Relaxed point defects in NaMg2GaTe4 (I-4)

Each is one defect in a periodic cell, named by the atoms that it adds and removes. Nearby atoms may have rearranged, and its site needn't be the most stable one. Unless it was free, the lattice is the bulk crystal's, which may come from another functional.

Mg in place of one Ga atom (Ga15Mg33Na16Te64, charge -1), relaxed in r2SCAN+rVV10:
128
Lattice="12.812 12.812 0 -12.812 12.812 0 0 12.812 13.0843" pbc="T T T"
Mg -3.23 3.272 0.006
Na -6.409 6.416 0
Na 6.403 6.404 0
Mg -9.62 9.623 0.005
Mg -3.2 9.605 0.008
Mg 3.204 9.601 0.009
Mg 9.605 9.614 0.002
Na -6.411 12.815 0.006
Mg -9.578 15.966 0.008
Te -1.674 4.739 1.679
Te 4.817 11.062 1.747
Te -11.132 14.488 1.675
Te 1.593 14.561 1.749
Te 7.992 14.56 1.737
Te -1.594 17.472 1.749
Te -4.817 20.971 1.747
Te -1.61 23.872 1.745
Te -4.826 8.175 1.75
Te 1.616 8.155 1.759
Te -7.994 11.049 1.753
Te -1.582 11.061 1.754
Te -4.811 14.566 1.756
Te -7.995 17.484 1.756
Te 4.811 17.47 1.754
Te 1.583 20.971 1.752
Mg -3.198 6.41 3.224
Mg -9.625 12.812 3.226
Ga -6.411 9.61 3.265
Ga 0.004 9.585 3.274
Mg -3.207 12.804 3.269
Mg 3.211 12.811 3.274
Ga -6.433 16.009 3.27
Ga -0.002 16.013 3.272
Ga 6.428 16.017 3.267
Mg 12.81 16.008 3.268
Mg -9.608 19.211 3.334
Mg -3.216 19.22 3.274
Mg 3.204 19.229 3.27
Ga -6.408 22.419 3.279
Ga -0.008 22.44 3.273
Mg -3.213 25.628 3.304
Te -1.462 8.018 4.794
Te -4.959 11.2 4.796
Te 1.447 11.208 4.789
Te -7.863 14.403 4.793
Te -1.456 14.419 4.795
Te 4.955 14.431 4.79
Te -4.962 17.599 4.792
Te 1.451 17.611 4.792
Te 7.859 17.623 4.79
Te -7.844 20.839 4.8
Te -1.452 20.821 4.788
Te 4.953 20.831 4.799
Te -4.972 24.007 4.786
Te 1.453 24.01 4.793
Te -1.533 27.136 4.848
Te -11.287 17.681 4.868
Na -3.197 9.608 6.535
Na 3.196 9.609 6.535
Mg 6.413 12.819 6.542
Na -9.601 16.019 6.549
Na -3.206 16.019 6.544
Na 3.204 16.018 6.544
Mg -12.76 19.24 6.534
Mg -6.409 19.216 6.547
Mg 6.414 19.22 6.538
Na -3.197 22.43 6.524
Na 3.196 22.43 6.534
Mg -0.066 25.598 6.536
Mg 6.398 25.625 6.54
Na -3.192 28.817 6.524
Mg 0.001 12.812 6.552
Mg -0.001 19.223 6.551
Te -1.619 11.367 8.299
Te -4.804 14.263 8.29
Te 1.605 14.272 8.306
Te -8.013 17.767 8.306
Te -1.608 17.767 8.303
Te 4.802 17.773 8.289
Te -11.208 20.706 8.326
Te -4.792 20.682 8.284
Te 1.619 20.671 8.297
Te 8.015 20.677 8.294
Te -1.612 24.137 8.331
Te -8.019 24.173 8.284
Te 4.796 24.169 8.294
Te 1.595 27.05 8.276
Te -4.792 27.085 8.297
Te -1.601 30.598 8.275
Mg -0.003 16.019 9.847
Mg 6.417 16.022 9.8
Ga -9.613 19.227 9.809
Ga -3.211 19.224 9.818
Ga 3.202 19.206 9.823
Ga 9.618 19.215 9.801
Mg -6.41 22.425 9.816
Mg 0.005 22.412 9.825
Mg 6.404 22.423 9.813
Mg 12.803 22.434 9.823
Ga -9.605 25.622 9.82
Ga -3.211 25.616 9.812
Ga 3.186 25.619 9.802
Ga 9.604 25.636 9.824
Mg -0.004 28.825 9.78
Mg 6.393 28.822 9.805
Te -1.781 14.42 11.346
Te -4.696 17.632 11.3
Te -8.166 20.818 11.342
Te -1.751 20.818 11.328
Te 4.657 20.813 11.331
Te -11.073 24.033 11.328
Te -4.66 24.03 11.35
Te 1.755 24.02 11.339
Te 8.148 24.031 11.334
Te -8.122 27.221 11.299
Te -1.754 27.221 11.326
Te 4.643 27.21 11.326
Te -4.654 30.445 11.331
Te 1.745 30.43 11.323
Te -1.76 33.629 11.332
Te 1.771 17.617 11.352
Na -0.001 12.821 13.082
Na -0.005 19.231 13.081
Na -0.001 25.622 13.071
Na 6.404 25.632 13.08
Mg -3.208 28.828 13.082
Mg 3.204 28.831 13.081
Na -0.001 32.036 13.07

Na in place of one Mg atom (Ga16Mg31Na17Te64, charge -1), relaxed in r2SCAN+rVV10:
128
Lattice="12.812 12.812 0 -12.812 12.812 0 0 12.812 13.0843" pbc="T T T"
Mg -3.201 3.213 0.003
Mg 3.197 3.218 0.01
Na 0 6.412 0.015
Mg -3.21 9.613 -0.001
Na -12.802 12.831 0.015
Te 1.602 8.171 1.747
Te -1.578 11.079 1.722
Te 4.814 11.064 1.738
Te 1.615 14.589 1.715
Te 8.009 14.563 1.748
Te -1.619 17.454 1.731
Te 4.851 17.474 1.74
Te -4.813 20.975 1.738
Te 1.588 20.964 1.711
Te -1.593 23.878 1.745
Te -1.595 4.658 1.767
Te -4.799 8.153 1.765
Te -8.007 11.081 1.766
Te -11.214 14.579 1.772
Te -4.841 14.579 1.756
Te -8.006 17.482 1.76
Mg -3.198 12.827 3.237
Mg 3.206 12.836 3.243
Ga 0.003 16.018 3.234
Mg 3.206 19.22 3.229
Ga 0.014 22.412 3.246
Mg 3.192 6.416 3.277
Ga -6.404 9.614 3.266
Ga -0.003 9.628 3.255
Ga 6.408 9.614 3.262
Ga -6.423 16.01 3.283
Ga 6.426 16.035 3.268
Mg -3.209 19.211 3.256
Mg 9.621 19.226 3.298
Mg -3.188 25.635 3.273
Mg 3.191 25.631 3.301
Ga -0.004 28.832 3.301
Te -1.437 8.051 4.784
Te -4.947 11.225 4.767
Te 1.462 11.227 4.766
Te -7.881 14.444 4.818
Te -1.441 14.424 4.768
Te 4.955 14.438 4.771
Te -11.38 17.642 4.802
Te -4.963 17.617 4.787
Te 1.45 17.621 4.758
Te 7.875 17.602 4.809
Te -7.857 20.838 4.79
Te -1.45 20.818 4.763
Te 4.947 20.822 4.768
Te -4.959 24.028 4.782
Te 1.433 23.995 4.782
Te -1.443 27.222 4.814
Na -3.2 9.638 6.534
Na 3.186 9.62 6.527
Mg -6.405 12.815 6.535
Mg 0.009 12.823 6.53
Mg 6.404 12.841 6.531
Na -3.198 16.014 6.521
Na 3.194 16.032 6.52
Mg -6.405 19.223 6.543
Mg 0 19.22 6.524
Mg 6.409 19.234 6.536
Na -3.18 22.436 6.512
Na 3.208 22.421 6.531
Mg -0.014 6.457 6.575
Na -9.613 16.075 6.562
Mg 0.009 25.587 6.576
Na -3.216 28.8 6.569
Te 1.721 26.975 8.191
Te -1.703 30.68 8.202
Te -1.594 11.375 8.292
Te -4.791 14.273 8.283
Te 1.612 14.28 8.287
Te -7.998 17.805 8.312
Te -1.605 17.765 8.282
Te 4.793 17.773 8.278
Te -11.168 20.69 8.314
Te -4.766 20.674 8.26
Te 1.6 20.674 8.285
Te 7.966 20.736 8.274
Te 4.868 24.112 8.278
Te -8.031 24.195 8.258
Te -1.647 24.172 8.319
Te -4.815 27.058 8.316
Ga 9.594 19.267 9.737
Mg -6.393 22.442 9.744
Ga 3.232 25.576 9.733
Ga -3.203 12.818 9.809
Ga 3.21 12.826 9.809
Mg -0.001 16.022 9.811
Mg 6.423 16.04 9.806
Ga -3.203 19.218 9.808
Ga 3.203 19.224 9.803
Mg -12.796 22.423 9.814
Mg -0.016 22.437 9.808
Mg 6.414 22.42 9.842
Na 0.02 28.838 9.831
Mg 6.384 28.822 9.806
Ga -9.556 19.27 9.878
Ga -3.249 25.601 9.884
Te -1.748 14.412 11.336
Te -4.656 17.618 11.323
Te 1.745 17.635 11.333
Te -1.752 20.806 11.337
Te 4.657 20.794 11.342
Te -8.085 20.907 11.321
Te -4.72 23.972 11.338
Te 1.778 24.01 11.3
Te -11.056 24.055 11.336
Te 8.158 24.055 11.346
Te -8.161 27.248 11.325
Te 4.648 27.193 11.297
Te -4.648 30.473 11.297
Te -1.773 33.654 11.305
Te -1.853 27.112 11.427
Te 1.867 30.581 11.437
Mg 3.249 28.861 13.046
Na -6.396 19.247 13.056
Mg -9.592 22.437 13.076
Mg 3.204 22.422 13.068
Mg 9.614 22.432 13.073
Na -6.421 25.638 13.07
Na 0.043 25.618 13.052
Na 6.389 25.649 13.074
Mg -3.247 28.813 13.051
Na -6.392 32.01 13.075
Na -0.052 32.043 13.066
